Relaxed structures: Fm-3m Al(111) on Fm-3m NiSi2(111)

13 cells of Al(111) on 7 of NiSi2(111), with [4-1-3] along [2-31]; the film is strained by −0.9% and −0.9% in the plane and +0.8% along its normal. The learned potential PET-MAD placed the film on the substrate, for up to three pairs of terminations. DFT then relaxed up to 6 Å on each side of the interface, with the rest of the substrate held and the rest of the film rigid, and the same atoms of each slab alone.

The interface (Al78Ni28Si56), relaxed in r2SCAN+rVV10:
162
Lattice="-1.9002 9.8737 0 -7.6007 -6.5824 0 0 0 38.4" pbc="T T F"
Si -7.604 -4.384 6.936
Si -5.704 -1.093 6.936
Si -1.903 -1.093 6.936
Si -7.604 2.198 6.936
Si -3.803 2.198 6.936
Si -5.704 5.489 6.936
Si -1.903 5.489 6.936
Ni -5.704 -3.287 7.696
Ni -7.604 0.004 7.696
Ni -3.804 0.004 7.696
Ni -0.004 0.004 7.696
Ni -5.704 3.296 7.696
Ni -1.904 3.296 7.696
Ni -3.804 6.587 7.696
Si -7.604 -2.189 8.416
Si -3.804 -2.189 8.416
Si -5.704 1.102 8.416
Si -1.903 1.102 8.416
Si -7.604 4.393 8.416
Si -3.804 4.393 8.416
Si -1.903 7.684 8.416
Si -5.703 -3.29 9.984
Si -7.603 0.001 9.984
Si -3.803 0.001 9.984
Si -0.003 0.001 9.984
Si -5.703 3.292 9.984
Si -1.903 3.292 9.984
Si -3.803 6.584 9.984
Ni -7.604 -2.193 10.78
Ni -3.803 -2.193 10.78
Ni -5.703 1.099 10.78
Ni -1.903 1.099 10.78
Ni -7.604 4.39 10.78
Ni -3.803 4.39 10.78
Ni -1.903 7.681 10.78
Si -7.603 -4.387 11.53
Si -5.703 -1.096 11.53
Si -1.902 -1.096 11.53
Si -7.603 2.196 11.53
Si -3.802 2.196 11.53
Si -5.703 5.487 11.53
Si -1.902 5.487 11.53
Si -7.605 -2.2 13.095
Si -3.806 -2.196 13.096
Si -5.7 1.095 13.091
Si -1.908 1.094 13.092
Si -7.612 4.39 13.089
Si -3.805 4.391 13.092
Si -1.907 7.67 13.09
Ni -7.606 2.191 13.825
Ni -7.614 -4.391 13.86
Ni -5.705 -1.098 13.859
Ni -1.9 -1.103 13.858
Ni -3.798 2.2 13.852
Ni -5.71 5.483 13.854
Ni -1.9 5.475 13.859
Si -5.71 -3.299 14.637
Si -7.606 -0.001 14.642
Si -3.799 0.003 14.63
Si -5.705 3.282 14.631
Si -3.8 6.569 14.635
Si -1.899 9.869 14.642
Si -1.904 3.287 14.676
Si -7.62 -4.393 16.225
Si -5.715 -1.103 16.223
Si -1.903 -1.101 16.221
Si -7.609 2.187 16.15
Si -3.801 2.196 16.212
Si -5.708 5.478 16.215
Si -1.904 5.468 16.228
Ni -5.726 -3.3 16.898
Ni -7.618 0.021 16.926
Ni -3.802 0.012 16.884
Ni -9.477 3.282 16.926
Ni -5.723 3.266 16.908
Ni -3.798 6.561 16.893
Ni -1.91 3.281 16.965
Si -3.806 -2.194 17.642
Si -5.704 1.083 17.674
Si -7.588 4.388 17.681
Si -3.826 4.363 17.746
Si -1.919 7.684 17.687
Si -7.614 -2.178 17.754
Si -1.885 1.086 17.751
Al -6.1 2.944 19.547
Al -7.681 0.557 19.579
Al -8.957 3.101 19.587
Al -3.33 2.66 19.923
Al -5.416 -4.443 19.985
Al -4.923 0.36 19.984
Al -0.588 2.361 19.967
Al -1.713 4.889 19.973
Al -2.912 7.395 19.997
Al -3.783 -2.187 20.103
Al -6.534 -1.938 20.062
Al -2.194 0.069 20.056
Al -4.526 5.182 20.053
Al -6.3 1.285 22.203
Al -9.046 1.536 22.218
Al -7.465 3.784 22.197
Al -6.747 -3.547 22.323
Al -7.896 -0.992 22.284
Al -0.721 0.764 22.292
Al -3.505 1.038 22.336
Al -1.903 3.297 22.305
Al -4.69 3.536 22.273
Al -3.056 5.828 22.335
Al -2.326 -1.504 22.37
Al -5.122 -1.244 22.359
Al -5.862 6.075 22.354
Al -6.897 -5.131 24.63
Al -5.289 -2.852 24.63
Al -8.066 -2.599 24.63
Al -3.681 -0.574 24.63
Al -6.459 -0.321 24.63
Al -2.074 1.705 24.63
Al -4.851 1.958 24.63
Al -7.628 2.211 24.63
Al -3.243 4.236 24.63
Al -6.02 4.49 24.63
Al -1.635 6.515 24.63
Al -4.412 6.768 24.63
Al -2.804 9.047 24.63
Al -5.436 -4.456 26.945
Al -3.828 -2.177 26.945
Al -6.605 -1.924 26.945
Al -2.22 0.101 26.945
Al -4.997 0.354 26.945
Al -7.774 0.608 26.945
Al -0.612 2.38 26.945
Al -3.389 2.633 26.945
Al -6.166 2.886 26.945
Al -8.944 3.139 26.945
Al -1.781 4.912 26.945
Al -4.558 5.165 26.945
Al -2.951 7.443 26.945
Al -6.747 -3.528 29.255
Al -2.362 -1.503 29.255
Al -5.139 -1.25 29.255
Al -7.916 -0.996 29.255
Al -0.754 0.776 29.255
Al -3.531 1.029 29.255
Al -6.308 1.282 29.255
Al -9.086 1.535 29.255
Al -1.923 3.308 29.255
Al -4.701 3.561 29.255
Al -7.478 3.814 29.255
Al -3.093 5.839 29.255
Al -5.87 6.092 29.255
Al -6.891 -5.138 31.584
Al -5.283 -2.859 31.584
Al -8.06 -2.606 31.584
Al -3.675 -0.581 31.584
Al -6.452 -0.327 31.584
Al -2.067 1.698 31.584
Al -4.844 1.951 31.584
Al -7.622 2.204 31.584
Al -3.237 4.23 31.584
Al -6.014 4.483 31.584
Al -1.629 6.508 31.584
Al -4.406 6.761 31.584
Al -2.798 9.04 31.584

The strained slab of Fm-3m Al(111) alone (Al78), relaxed in r2SCAN+rVV10:
78
Lattice="-1.9002 9.8737 0 -7.6007 -6.5824 0 0 0 25.6" pbc="T T F"
Al -5.378 -4.463 7.023
Al -3.77 -2.185 7.023
Al -6.548 -1.932 7.023
Al -2.163 0.094 7.023
Al -4.94 0.347 7.023
Al -7.717 0.6 7.023
Al -0.555 2.372 7.023
Al -3.332 2.625 7.023
Al -6.109 2.879 7.023
Al -8.886 3.132 7.023
Al -1.724 4.904 7.023
Al -4.501 5.157 7.023
Al -2.893 7.436 7.023
Al -6.711 -3.53 9.359
Al -2.326 -1.505 9.359
Al -5.103 -1.252 9.359
Al -7.88 -0.998 9.359
Al -0.718 0.774 9.359
Al -3.495 1.027 9.359
Al -6.272 1.28 9.359
Al -9.049 1.533 9.359
Al -1.887 3.305 9.359
Al -4.664 3.559 9.359
Al -7.442 3.812 9.359
Al -3.057 5.837 9.359
Al -5.834 6.09 9.359
Al -6.861 -5.136 11.642
Al -5.253 -2.857 11.642
Al -8.03 -2.604 11.642
Al -3.645 -0.579 11.642
Al -6.422 -0.326 11.642
Al -2.037 1.7 11.642
Al -4.814 1.953 11.642
Al -7.592 2.206 11.642
Al -3.207 4.232 11.642
Al -5.984 4.485 11.642
Al -1.599 6.51 11.642
Al -4.376 6.763 11.642
Al -2.768 9.042 11.642
Al -5.399 -4.461 13.958
Al -3.791 -2.182 13.958
Al -6.568 -1.929 13.958
Al -2.183 0.096 13.958
Al -4.96 0.35 13.958
Al -7.738 0.603 13.958
Al -0.576 2.375 13.958
Al -3.353 2.628 13.958
Al -6.13 2.881 13.958
Al -8.907 3.135 13.958
Al -1.745 4.907 13.958
Al -4.522 5.16 13.958
Al -2.914 7.438 13.958
Al -6.71 -3.533 16.267
Al -2.325 -1.508 16.267
Al -5.103 -1.254 16.267
Al -7.88 -1.001 16.267
Al -0.718 0.771 16.267
Al -3.495 1.024 16.267
Al -6.272 1.277 16.267
Al -9.049 1.53 16.267
Al -1.887 3.303 16.267
Al -4.664 3.556 16.267
Al -7.441 3.809 16.267
Al -3.056 5.834 16.267
Al -5.833 6.087 16.267
Al -6.854 -5.142 18.597
Al -5.246 -2.864 18.597
Al -8.024 -2.611 18.597
Al -3.639 -0.585 18.597
Al -6.416 -0.332 18.597
Al -2.031 1.693 18.597
Al -4.808 1.946 18.597
Al -7.585 2.199 18.597
Al -3.2 4.225 18.597
Al -5.977 4.478 18.597
Al -1.592 6.503 18.597
Al -4.37 6.757 18.597
Al -2.762 9.035 18.597
